Relaxed structures from a DFT study of interstitial H in amorphous In-Ga-Zn oxide (In:Ga:Zn = 2:1:1)

They can include metastable forms and reference structures, such as a clean host or a free molecule. Learned potentials proposed many of the starting structures, and made any amorphous part.

A periodic cell (Ga18HIn36O99Zn18, charge +1), relaxed in r2SCAN:
172
Lattice="13.0742 0 0 0 13.0742 0 0 0 13.0742" pbc="T T T"
Zn 1.534 5.083 0.11
O 8.439 6.062 0.166
In 3.392 9.339 0.175
O 0.854 3.172 0.263
Zn 7.668 4.365 0.544
O 9.309 9.844 0.49
O 2.964 0.462 0.568
In 6.121 1.871 0.556
O 11.024 1.764 0.663
O 8.148 2.433 0.691
O 0.161 6.445 0.672
O 5.819 7.419 0.746
Zn 2.655 2.439 0.81
Ga 10.655 8.689 0.82
O 2.933 7.423 0.875
Zn 1.674 12.156 1.038
O 12.829 12.323 0.995
O 2.918 4.436 1.313
In 4.415 5.936 1.276
O 12.252 9.342 1.501
O 6.862 11.024 1.539
O 10.185 12.457 1.568
O 6.07 4.442 1.671
In 12.479 2.888 1.794
O 11.213 4.546 1.849
Ga 11.82 6.242 1.876
Zn 8.513 6.896 1.932
O 4.085 10.248 1.915
Zn 8.755 11.104 1.943
In 9.344 1.266 2.042
Zn 1.383 7.419 1.969
In 5.884 9.14 2.018
O 10.407 7.396 2.134
O 5.417 1.346 2.361
In 3.682 0.271 2.796
O 2.402 1.954 2.78
O 7.575 8.32 2.831
O 2.202 11.925 2.897
In 11.867 12.422 2.858
O 1.595 8.896 3.141
O 12.622 1.326 3.3
Zn 9.967 4.37 3.336
O 8.331 5.396 3.289
O 12.925 6.73 3.348
O 8.09 0.218 3.363
O 0.658 3.866 3.355
In 2.829 3.975 3.361
Ga 6.236 4.763 3.491
O 4.297 5.456 3.491
Ga 3.226 9.662 3.473
O 9.93 2.486 3.573
In 12.635 8.999 3.621
O 9.303 10.564 3.725
O 4.671 8.502 3.774
O 12.889 11.117 4.04
In 6.516 1.287 4.185
Ga 8.159 9.256 4.264
Ga 1.143 1.938 4.379
Ga 12.995 5.167 4.468
O 6.434 3.308 4.625
O 4.736 0.163 4.676
Ga 1.542 11.742 4.712
O 11.228 4.806 4.825
O 6.378 6.051 4.894
O 10.817 12.759 4.939
In 11.18 1.753 5.031
Ga 8.189 6.237 4.965
O 3.114 10.691 5.034
In 8.757 12.099 5.073
O 1.841 0.419 5.224
O 2.742 2.918 5.188
In 4.476 6.958 5.158
O 8.839 7.893 5.282
O 7.024 10.303 5.385
O 11.733 9.077 5.48
Zn 5.636 11.805 5.581
O 1.202 5.375 5.734
O 12.98 2.469 5.755
Zn 3.581 1.205 5.942
O 2.695 7.925 5.924
O 7.163 0.123 5.963
In 11.749 11.139 6.068
O 8.431 5.041 6.341
O 0.695 11.285 6.438
Zn 2.765 4.368 6.452
In 6.332 4.081 6.619
O 4.428 5.329 6.647
In 10.401 4.48 6.681
Zn 1.356 6.995 6.745
O 9.647 10.753 6.654
O 10.153 2.318 6.765
In 10.157 8.575 6.793
In 3.436 9.626 6.815
O 5.042 2.301 7.015
O 5.119 8.151 7.098
In 6.674 9.514 7.342
O 5.124 11.07 7.306
O 10.461 6.532 7.435
Zn 6.558 1.029 7.583
In 0.202 2.823 7.763
O 3.213 0.319 7.878
O 7.639 2.679 8.05
O 8.333 8.272 8.033
In 1.348 12.348 8.023
O 11.823 4.265 8.133
O 2.164 3.576 8.168
Zn 8.527 6.215 8.216
Ga 9.289 1.808 8.304
O 6.708 5.368 8.362
In 4.981 6.485 8.428
O 0.521 6.66 8.363
Zn 9.47 11.576 8.427
O 11.518 8.759 8.468
O 2.796 10.625 8.491
O 11.374 11.927 8.496
Ga 11.818 6.937 8.626
O 8.516 0.142 8.729
O 0.388 1.023 8.653
Ga 4.284 12.033 8.745
In 3.834 2.239 8.765
O 5.577 0.333 9.197
O 3.169 6.21 9.321
O 6.643 9.85 9.443
In 1.394 5.135 9.498
O 9.193 4.947 9.645
O 10.553 2.151 9.669
O 5.061 3.522 9.841
In 7.306 3.847 9.819
Ga 8.258 8.982 9.793
O 0.555 11.589 9.815
In 11.886 0.34 9.858
Ga 11.225 4.084 9.936
In 11.945 10.23 9.868
O 9.586 10.258 9.974
H 1.877 1.215 10.069
O 0.07 3.647 10.166
O 11.65 6.129 10.29
O 5.349 7.316 10.448
In 7.224 0.183 10.49
O 2.605 1.683 10.531
In 2.031 10.373 10.594
O 3.742 11.802 10.559
Zn 5.235 9.318 10.657
O 8.287 7.561 10.917
O 7.776 2.109 10.998
Ga 3.403 6.861 11.041
O 0.27 9.084 11.043
O 3.258 8.726 11.162
O 1.577 6.053 11.441
In 9.774 6.103 11.523
O 12.769 0.81 11.638
Zn 0.419 2.526 11.62
Ga 4.886 4.025 11.579
O 7.616 11.56 11.599
O 10.083 0.16 11.726
O 10.589 4.077 11.733
In 12.891 7.215 11.741
In 3.813 0.402 11.774
O 6.686 4.62 11.777
In 9.666 2.233 11.946
O 11.644 11.138 11.859
In 6.67 6.794 12.03
In 9.579 11.12 11.951
O 4.139 5.568 12.182
O 10.96 7.634 12.412
O 5.815 0.114 12.455
O 5.289 9.984 12.466
O 4.435 2.54 12.581
O 1.837 10.678 12.795
Ga 11.614 0.06 12.911
Ga 6.328 11.409 12.92
Zn 12.973 10.352 13.047

A periodic cell (Ga18HIn36O99Zn18, charge +1), relaxed in HSE06:
172
Lattice="13.0742 0 0 0 13.0742 0 0 0 13.0742" pbc="T T T"
Zn 1.535 5.096 0.113
O 8.432 6.048 0.167
In 3.405 9.328 0.156
O 0.838 3.19 0.291
Zn 7.63 4.355 0.547
O 9.352 9.869 0.469
O 2.957 0.468 0.558
In 6.113 1.802 0.561
O 11.023 1.778 0.673
O 8.117 2.413 0.695
O 0.162 6.463 0.663
O 5.81 7.426 0.728
Zn 2.657 2.448 0.804
Ga 10.668 8.687 0.802
O 2.945 7.425 0.863
Zn 1.688 12.147 1.029
O 12.831 12.326 0.984
O 2.913 4.458 1.326
In 4.415 5.939 1.271
O 12.268 9.326 1.486
O 6.873 10.993 1.507
O 10.194 12.48 1.606
O 6.067 4.499 1.702
In 12.469 2.897 1.819
O 11.234 4.561 1.862
Ga 11.828 6.257 1.868
Zn 8.521 6.883 1.944
Zn 1.387 7.439 1.944
O 4.093 10.195 1.906
Zn 8.77 11.092 1.929
In 9.346 1.281 2.045
In 5.887 9.122 2.025
O 10.411 7.403 2.113
O 5.409 1.332 2.371
In 3.66 0.299 2.835
O 2.416 1.982 2.77
O 7.577 8.325 2.837
In 11.89 12.454 2.847
O 2.235 11.91 2.882
O 1.599 8.883 3.151
O 12.642 1.335 3.298
O 8.354 5.403 3.315
O 12.919 6.735 3.344
O 8.094 0.271 3.378
O 0.66 3.863 3.378
In 2.823 3.989 3.361
Zn 9.989 4.381 3.351
O 9.994 2.49 3.548
Ga 6.212 4.776 3.516
O 4.281 5.463 3.508
Ga 3.23 9.653 3.472
In 12.648 9.003 3.599
O 9.258 10.581 3.734
O 4.676 8.506 3.799
O 12.894 11.123 4.01
In 6.505 1.297 4.19
Ga 8.144 9.256 4.281
Ga 1.15 1.958 4.378
Ga 13.001 5.184 4.466
O 6.429 3.315 4.64
O 4.753 0.161 4.685
Ga 1.545 11.749 4.697
O 11.246 4.804 4.844
O 6.378 6.068 4.894
O 10.821 12.773 4.919
In 11.189 1.756 5.038
Ga 8.188 6.244 4.975
O 3.079 10.669 5.036
O 1.889 0.427 5.146
In 8.769 12.125 5.058
O 2.745 2.929 5.179
In 4.474 6.96 5.169
O 8.849 7.898 5.285
O 11.732 9.082 5.445
O 7.024 10.278 5.422
Zn 5.666 11.806 5.603
O 1.205 5.387 5.728
O 12.988 2.424 5.776
Zn 3.584 1.207 5.944
O 7.177 0.12 5.955
O 2.713 7.919 5.96
In 11.747 11.135 6
O 8.434 5.056 6.356
O 0.654 11.381 6.419
Zn 2.761 4.366 6.456
In 6.327 4.077 6.633
O 4.434 5.326 6.649
O 9.692 10.771 6.64
O 10.137 2.33 6.747
In 10.402 4.49 6.68
Zn 1.348 6.993 6.747
In 10.173 8.579 6.785
In 3.444 9.626 6.813
O 5.04 2.306 7.03
O 5.115 8.137 7.126
O 5.114 11.053 7.31
O 10.477 6.54 7.433
In 6.663 9.489 7.355
Zn 6.564 1.03 7.582
In 0.198 2.813 7.771
O 3.202 0.32 7.872
O 8.345 8.269 8.024
In 1.342 12.344 8.045
O 7.64 2.681 8.051
O 11.81 4.236 8.127
O 2.148 3.573 8.172
Zn 8.524 6.207 8.212
Ga 9.289 1.81 8.293
O 6.694 5.352 8.367
In 4.973 6.468 8.433
O 0.513 6.648 8.368
Zn 9.487 11.575 8.426
O 11.527 8.772 8.461
O 2.781 10.62 8.471
Ga 11.817 6.952 8.633
O 11.37 11.941 8.573
O 8.52 0.145 8.719
O 0.39 1.024 8.664
Ga 4.271 12.035 8.734
In 3.832 2.242 8.764
O 5.59 0.305 9.18
O 3.174 6.171 9.332
O 6.649 9.815 9.438
In 1.383 5.132 9.5
O 9.187 4.939 9.646
O 10.546 2.144 9.66
In 7.301 3.838 9.819
Ga 8.265 8.961 9.787
O 0.575 11.57 9.819
In 11.89 0.366 9.865
O 5.071 3.489 9.858
Ga 11.198 4.088 9.923
In 11.954 10.242 9.865
O 9.578 10.242 9.972
H 1.9 1.236 10.098
O 0.049 3.666 10.173
O 11.631 6.134 10.287
In 7.225 0.184 10.467
O 2.664 1.671 10.519
O 5.344 7.286 10.457
O 3.72 11.802 10.54
Zn 5.234 9.284 10.645
In 2.036 10.356 10.588
O 8.284 7.544 10.917
O 7.783 2.099 10.984
Ga 3.401 6.839 11.042
O 0.257 9.079 11.041
O 3.248 8.706 11.148
O 1.561 6.054 11.431
In 9.766 6.092 11.531
O 12.739 0.838 11.644
Ga 4.892 4.008 11.589
O 7.624 11.583 11.588
Zn 0.299 2.587 11.671
O 10.57 4.061 11.722
In 12.883 7.213 11.729
O 10.061 0.168 11.776
In 3.8 0.375 11.778
O 6.682 4.621 11.771
O 11.638 11.148 11.841
In 9.649 2.227 11.949
In 9.581 11.127 11.922
In 6.675 6.784 12.031
O 4.121 5.541 12.183
O 5.795 0.088 12.446
O 10.96 7.608 12.414
O 5.275 9.989 12.433
O 4.46 2.537 12.608
O 1.848 10.661 12.787
Ga 11.603 0.073 12.923
Ga 6.334 11.388 12.896
Zn 12.972 10.365 13.028

A periodic cell (Ga18HIn36O99Zn18, charge -1), relaxed in r2SCAN:
172
Lattice="13.0742 0 0 0 13.0742 0 0 0 13.0742" pbc="T T T"
Zn 1.483 5.019 0.013
O 0.91 3.086 0.116
O 8.409 6.027 0.144
Zn 12.922 10.409 0.071
In 3.381 9.419 0.205
In 6.106 1.923 0.511
Zn 7.582 4.358 0.49
O 9.326 9.871 0.532
O 3.002 0.401 0.562
O 11.014 1.79 0.687
Zn 2.708 2.447 0.748
O 8.144 2.433 0.697
O 0.142 6.426 0.662
O 5.912 7.409 0.823
Ga 10.635 8.663 0.814
O 2.968 7.527 0.959
Zn 1.649 12.188 1.039
O 12.791 12.336 0.995
O 2.891 4.525 1.262
In 4.415 5.995 1.283
O 12.229 9.311 1.534
O 6.875 11.059 1.592
O 10.169 12.495 1.642
In 12.557 2.896 1.688
O 6.047 4.451 1.704
O 11.241 4.514 1.868
Ga 11.806 6.227 1.874
Zn 8.43 6.884 1.897
Zn 1.356 7.419 1.947
In 5.887 9.162 2.025
O 4.09 10.317 1.952
Zn 8.77 11.123 1.981
In 9.327 1.305 2.075
O 10.36 7.347 2.089
O 5.445 1.334 2.333
O 2.407 1.977 2.714
In 3.688 0.279 2.754
O 7.594 8.357 2.846
O 2.159 11.972 2.902
In 11.848 12.453 2.896
O 1.573 8.9 3.143
O 12.615 1.359 3.283
O 0.656 3.887 3.305
In 2.815 4.002 3.3
Zn 9.977 4.374 3.343
O 8.339 5.404 3.304
O 8.086 0.234 3.404
O 12.892 6.733 3.352
Ga 6.22 4.779 3.507
O 4.27 5.477 3.491
Ga 3.203 9.672 3.467
O 9.873 2.498 3.644
In 12.627 8.998 3.662
O 4.646 8.519 3.774
O 9.33 10.584 3.762
O 12.866 11.126 4.049
In 6.497 1.304 4.184
Ga 8.188 9.268 4.287
Ga 1.139 1.976 4.354
Ga 12.986 5.151 4.473
O 4.716 0.17 4.655
O 6.389 3.323 4.652
Ga 1.516 11.77 4.719
O 11.213 4.824 4.861
O 6.362 6.104 4.858
Ga 8.174 6.242 4.975
O 3.079 10.699 5.025
O 10.82 12.784 4.997
In 11.192 1.782 5.056
O 2.759 2.922 5.121
In 4.444 6.968 5.149
In 8.75 12.118 5.105
O 1.807 0.455 5.22
O 8.838 7.895 5.316
O 7.03 10.327 5.378
O 11.708 9.095 5.511
Zn 5.625 11.824 5.574
O 12.981 2.594 5.713
O 1.246 5.382 5.676
Zn 3.571 1.219 5.94
O 7.135 0.136 5.981
O 2.659 7.908 5.973
In 11.734 11.152 6.131
Zn 2.776 4.334 6.425
O 8.382 5.04 6.354
O 0.694 11.298 6.444
O 4.402 5.353 6.634
In 6.274 4.06 6.665
In 10.346 4.458 6.709
O 9.61 10.728 6.676
O 10.115 2.305 6.781
In 10.161 8.538 6.848
In 3.406 9.633 6.802
Zn 1.42 6.898 6.863
O 4.993 2.289 7.049
O 5.126 8.185 7.042
In 6.68 9.538 7.335
O 5.099 11.056 7.275
O 10.432 6.485 7.467
Zn 6.525 1.05 7.602
O 3.226 0.27 7.837
In 0.195 2.885 7.763
In 1.347 12.4 8.026
O 7.627 2.673 8.095
O 2.189 3.526 8.126
O 8.297 8.255 8.066
O 11.728 4.218 8.206
O 0.11 0.962 8.328
Zn 8.456 6.203 8.251
Ga 9.281 1.813 8.352
O 6.632 5.357 8.354
O 0.53 6.395 8.396
In 4.979 6.56 8.405
O 11.555 8.637 8.481
O 2.767 10.621 8.482
Zn 9.441 11.543 8.455
O 11.357 11.823 8.499
Ga 11.845 6.789 8.636
Ga 4.281 11.99 8.736
O 8.527 0.127 8.755
In 3.764 2.152 8.854
O 5.575 0.282 9.192
O 3.155 6.369 9.288
O 6.652 9.951 9.423
In 1.607 5.001 9.649
O 10.546 2.105 9.725
O 8.999 5.032 9.74
In 11.922 0.293 9.83
O 5.083 3.438 9.831
Ga 8.197 8.982 9.828
In 11.953 10.165 9.841
O 0.543 11.64 9.814
In 7.212 3.832 9.889
O 9.57 10.219 9.976
Ga 11.397 3.991 10.061
O 0.17 3.522 10.154
O 11.646 6.054 10.335
O 5.366 7.472 10.362
In 7.208 0.147 10.492
O 2.632 1.465 10.521
In 2.005 10.385 10.577
O 3.871 11.636 10.572
Zn 5.22 9.477 10.675
O 0.344 9.004 10.845
O 7.771 2.062 11.019
H 2.855 4.027 10.999
Ga 3.406 6.981 11.025
O 8.22 7.63 11.018
O 3.274 8.816 11.215
Zn 1.002 2.211 11.354
Ga 4.544 4.054 11.492
In 9.717 6.103 11.5
O 1.607 6.172 11.479
O 12.748 0.848 11.609
O 7.636 11.554 11.64
In 3.819 0.332 11.736
O 10.563 4.059 11.737
In 12.876 7.235 11.718
O 10.106 0.115 11.79
O 6.54 4.562 11.805
O 11.66 10.995 11.821
In 9.659 2.208 11.932
In 6.548 6.741 11.995
In 9.607 11.088 11.952
O 4.315 5.807 12.166
O 5.815 0.119 12.449
O 10.942 7.665 12.368
O 5.33 9.986 12.549
O 4.397 2.587 12.649
O 1.771 10.687 12.801
Ga 11.639 0.161 12.919
Ga 6.353 11.438 12.969

A periodic cell (Ga18HIn36O99Zn18, charge -1), relaxed in HSE06:
172
Lattice="13.0742 0 0 0 13.0742 0 0 0 13.0742" pbc="T T T"
Zn 1.49 5.021 0.009
O 0.912 3.09 0.137
O 8.397 6.017 0.146
Zn 12.92 10.424 0.065
In 3.399 9.41 0.186
In 6.096 1.856 0.517
Zn 7.546 4.347 0.488
O 9.368 9.897 0.511
O 3.004 0.402 0.56
O 11.014 1.811 0.692
O 8.112 2.411 0.697
O 0.143 6.438 0.652
Zn 2.722 2.458 0.753
O 5.886 7.435 0.797
Ga 10.646 8.662 0.789
O 2.978 7.535 0.952
Zn 1.667 12.172 1.031
O 12.793 12.341 0.985
O 2.883 4.556 1.286
In 4.414 6.004 1.284
O 12.24 9.295 1.52
O 6.884 11.034 1.561
In 12.561 2.908 1.697
O 6.048 4.516 1.732
O 10.171 12.522 1.681
O 11.265 4.526 1.881
Ga 11.812 6.239 1.862
Zn 8.444 6.869 1.913
Zn 1.356 7.436 1.918
O 4.097 10.27 1.944
In 5.891 9.151 2.035
Zn 8.784 11.113 1.967
In 9.322 1.319 2.075
O 10.366 7.353 2.064
O 5.436 1.321 2.344
O 2.425 2.001 2.711
In 3.669 0.303 2.784
O 7.592 8.359 2.853
O 2.185 11.962 2.891
In 11.865 12.488 2.885
O 1.573 8.886 3.15
O 12.629 1.372 3.271
O 0.659 3.882 3.327
In 2.808 4.015 3.305
O 8.364 5.412 3.331
O 12.881 6.735 3.349
O 8.082 0.279 3.417
Zn 9.999 4.381 3.357
Ga 6.196 4.792 3.533
O 4.259 5.48 3.513
Ga 3.204 9.656 3.465
O 9.909 2.499 3.625
In 12.635 9.001 3.639
O 4.649 8.518 3.796
O 9.284 10.598 3.77
O 12.865 11.135 4.018
In 6.485 1.313 4.189
Ga 8.171 9.267 4.303
Ga 1.139 1.991 4.354
Ga 12.986 5.166 4.466
O 4.726 0.172 4.666
O 6.384 3.328 4.668
Ga 1.516 11.773 4.703
O 11.231 4.807 4.882
O 6.365 6.114 4.866
Ga 8.176 6.244 4.988
O 3.045 10.675 5.023
O 10.82 12.8 4.978
In 11.187 1.791 5.06
O 2.753 2.931 5.117
In 8.758 12.142 5.088
O 1.838 0.459 5.162
In 4.444 6.968 5.161
O 8.846 7.897 5.316
O 7.029 10.305 5.416
O 11.706 9.098 5.474
Zn 5.65 11.828 5.595
O 12.98 2.542 5.732
O 1.234 5.385 5.68
Zn 3.567 1.221 5.945
O 7.145 0.134 5.976
O 2.675 7.902 5.997
In 11.728 11.148 6.063
Zn 2.767 4.332 6.428
O 8.392 5.056 6.375
O 0.653 11.367 6.425
O 4.399 5.351 6.632
In 6.257 4.053 6.676
In 10.354 4.469 6.719
O 9.657 10.749 6.661
O 10.108 2.321 6.776
In 10.172 8.54 6.836
In 3.41 9.63 6.795
Zn 1.405 6.899 6.855
O 4.982 2.292 7.068
O 5.119 8.174 7.066
In 6.663 9.518 7.348
O 5.084 11.043 7.277
O 10.453 6.492 7.463
Zn 6.526 1.054 7.604
O 3.203 0.275 7.849
In 0.191 2.87 7.766
In 1.333 12.387 8.041
O 7.627 2.673 8.101
O 2.173 3.523 8.13
O 8.303 8.255 8.056
O 11.727 4.19 8.21
Zn 8.442 6.197 8.241
Ga 9.282 1.816 8.35
O 6.607 5.338 8.348
O 0.14 0.969 8.377
O 0.524 6.401 8.402
In 4.968 6.545 8.407
O 11.554 8.652 8.467
O 2.75 10.611 8.459
Zn 9.461 11.548 8.452
Ga 11.846 6.811 8.643
O 11.359 11.846 8.565
O 8.53 0.132 8.748
Ga 4.26 11.991 8.727
In 3.75 2.158 8.866
O 5.582 0.252 9.177
O 3.161 6.34 9.297
O 6.652 9.922 9.419
In 1.597 5.004 9.645
O 10.546 2.097 9.723
O 8.963 5.05 9.749
In 11.926 0.307 9.848
Ga 8.204 8.968 9.82
In 11.967 10.169 9.831
O 0.562 11.616 9.817
O 5.085 3.407 9.853
In 7.204 3.829 9.889
O 9.555 10.215 9.97
Ga 11.407 3.995 10.065
O 0.171 3.539 10.169
O 11.632 6.054 10.328
O 5.366 7.436 10.366
In 7.204 0.154 10.469
O 2.661 1.486 10.548
O 3.825 11.645 10.549
In 2.004 10.354 10.566
Zn 5.225 9.43 10.663
O 0.344 8.977 10.814
O 7.783 2.053 11.004
H 2.846 4.022 11.009
Ga 3.403 6.957 11.03
O 8.213 7.632 11.026
O 3.274 8.795 11.202
Zn 1.009 2.224 11.36
Ga 4.555 4.044 11.507
In 9.699 6.096 11.501
O 1.595 6.169 11.47
O 12.763 0.849 11.611
O 7.659 11.6 11.642
In 3.795 0.298 11.739
O 10.539 4.051 11.716
In 12.87 7.228 11.704
O 10.132 0.121 11.816
O 6.538 4.57 11.796
O 11.657 10.954 11.799
In 9.656 2.2 11.916
In 9.62 11.099 11.925
In 6.552 6.735 12
O 4.305 5.793 12.176
O 5.791 0.101 12.434
O 10.944 7.634 12.365
O 5.314 10.008 12.51
O 4.42 2.608 12.691
O 1.78 10.663 12.797
Ga 11.656 0.203 12.933
Ga 6.362 11.425 12.945

A periodic cell (Ga18HIn36O99Zn18, charge +1), relaxed in r2SCAN:
172
Lattice="13.0742 0 0 0 13.0742 0 0 0 13.0742" pbc="T T T"
Zn 12.973 10.363 0
Zn 1.514 5.015 0.081
O 0.948 3.082 0.194
O 8.431 6.081 0.186
In 3.383 9.342 0.172
In 6.161 1.821 0.547
Zn 7.645 4.375 0.548
O 9.288 9.812 0.496
O 3.008 0.433 0.571
O 10.986 1.734 0.637
O 8.156 2.439 0.697
O 0.17 6.418 0.678
Zn 2.78 2.456 0.813
O 5.819 7.435 0.75
Ga 10.655 8.683 0.841
O 2.939 7.436 0.884
Zn 1.692 12.158 1.04
O 12.844 12.338 0.959
O 2.911 4.478 1.328
In 4.421 5.949 1.278
O 12.232 9.368 1.533
O 6.852 11.021 1.538
In 12.509 2.864 1.65
O 10.171 12.42 1.551
O 6.081 4.494 1.706
O 11.239 4.513 1.85
Ga 11.84 6.215 1.895
O 4.073 10.263 1.916
In 9.335 1.229 2.028
Zn 8.509 6.898 1.954
Zn 1.403 7.375 1.987
In 5.87 9.146 2.028
Zn 8.742 11.076 1.953
O 10.423 7.369 2.139
O 5.448 1.32 2.361
In 3.715 0.239 2.786
O 2.465 1.956 2.763
In 11.868 12.392 2.816
O 7.555 8.312 2.851
O 2.198 11.927 2.911
O 1.589 8.879 3.135
O 12.588 1.32 3.179
O 0.683 3.863 3.287
Zn 9.966 4.354 3.315
O 8.34 5.399 3.312
O 8.077 0.183 3.364
In 2.855 3.982 3.36
O 12.951 6.689 3.374
Ga 6.247 4.785 3.52
O 4.298 5.482 3.518
Ga 3.198 9.691 3.469
O 9.785 2.483 3.575
In 12.645 8.994 3.64
O 9.299 10.54 3.733
O 4.657 8.544 3.799
O 12.887 11.126 4.051
In 6.526 1.291 4.189
Ga 1.12 1.921 4.224
Ga 8.153 9.239 4.282
Ga 12.982 5.088 4.457
O 4.724 0.178 4.693
O 6.403 3.313 4.651
Ga 1.522 11.782 4.742
O 11.203 4.787 4.825
O 6.397 6.066 4.927
O 10.789 12.754 4.905
In 11.081 1.742 4.962
Ga 8.215 6.224 4.992
O 3.046 10.677 5.056
In 8.731 12.075 5.075
O 1.824 0.476 5.181
O 2.697 2.954 5.192
In 4.492 6.983 5.167
O 8.87 7.885 5.287
O 7.032 10.309 5.403
O 12.904 2.487 5.514
O 11.763 9.085 5.507
Zn 5.621 11.823 5.607
Zn 3.554 1.247 5.944
O 1.022 5.205 5.912
O 2.655 7.868 5.932
O 7.151 0.137 5.976
In 11.742 11.163 6.061
O 8.461 5.043 6.378
Zn 2.82 4.371 6.474
O 0.656 11.428 6.478
In 6.314 4.071 6.648
In 10.448 4.502 6.723
O 4.438 5.348 6.656
Zn 1.315 6.923 6.734
O 9.66 10.76 6.66
O 10.176 2.342 6.765
In 10.171 8.581 6.805
In 3.368 9.602 6.825
O 4.955 2.322 7.073
O 5.085 8.153 7.103
In 6.645 9.512 7.349
O 5.081 11.051 7.299
In 0.279 2.927 7.395
O 10.504 6.537 7.463
Zn 6.469 1.037 7.582
O 3.167 0.321 7.892
O 7.589 2.673 8.03
O 8.33 8.27 8.023
In 1.269 12.493 8.098
O 2.126 3.588 8.185
O 11.902 4.216 8.2
Zn 8.521 6.218 8.2
Ga 9.24 1.814 8.257
O 6.707 5.371 8.377
In 4.979 6.49 8.447
O 0.527 6.699 8.408
Zn 9.462 11.574 8.436
O 0.207 1.221 8.531
O 11.502 8.789 8.503
O 2.737 10.624 8.483
O 11.36 11.959 8.523
O 8.509 0.146 8.719
Ga 11.826 6.981 8.679
Ga 4.232 12.007 8.734
In 3.758 2.202 8.88
O 5.549 0.3 9.194
O 3.167 6.177 9.331
O 6.639 9.841 9.442
In 1.363 5.133 9.493
O 9.217 4.916 9.59
O 10.447 2.201 9.671
H 0.189 2.801 9.723
In 11.793 0.448 9.815
In 7.291 3.834 9.824
Ga 8.257 8.976 9.787
O 5.069 3.522 9.857
Ga 11.072 4.095 9.922
In 11.942 10.287 9.886
O 0.548 11.659 9.859
O 9.575 10.261 9.983
O 11.663 6.096 10.311
O 0.132 3.545 10.356
O 5.342 7.338 10.444
In 7.212 0.166 10.473
Zn 5.201 9.349 10.649
In 2.015 10.371 10.575
O 3.79 11.706 10.563
O 2.698 1.705 10.655
O 8.291 7.534 10.893
O 7.736 2.096 11.016
Ga 3.399 6.852 11.041
O 0.259 9.091 11.021
O 3.23 8.712 11.166
O 1.556 6.021 11.431
O 12.693 0.878 11.586
Zn 1.039 2.117 11.581
Ga 4.897 4.022 11.597
In 9.775 6.123 11.565
O 7.605 11.544 11.594
O 10.062 0.15 11.68
In 3.817 0.356 11.742
O 10.52 4.096 11.742
O 6.703 4.643 11.774
In 12.906 7.226 11.758
O 11.628 11.134 11.897
In 9.641 2.224 11.959
In 6.66 6.812 12.029
In 9.562 11.109 11.969
O 4.149 5.578 12.184
O 5.81 0.093 12.438
O 10.975 7.654 12.416
O 5.288 9.96 12.476
O 4.497 2.604 12.691
O 1.827 10.677 12.792
Ga 11.619 0.044 12.851
Ga 6.32 11.392 12.914
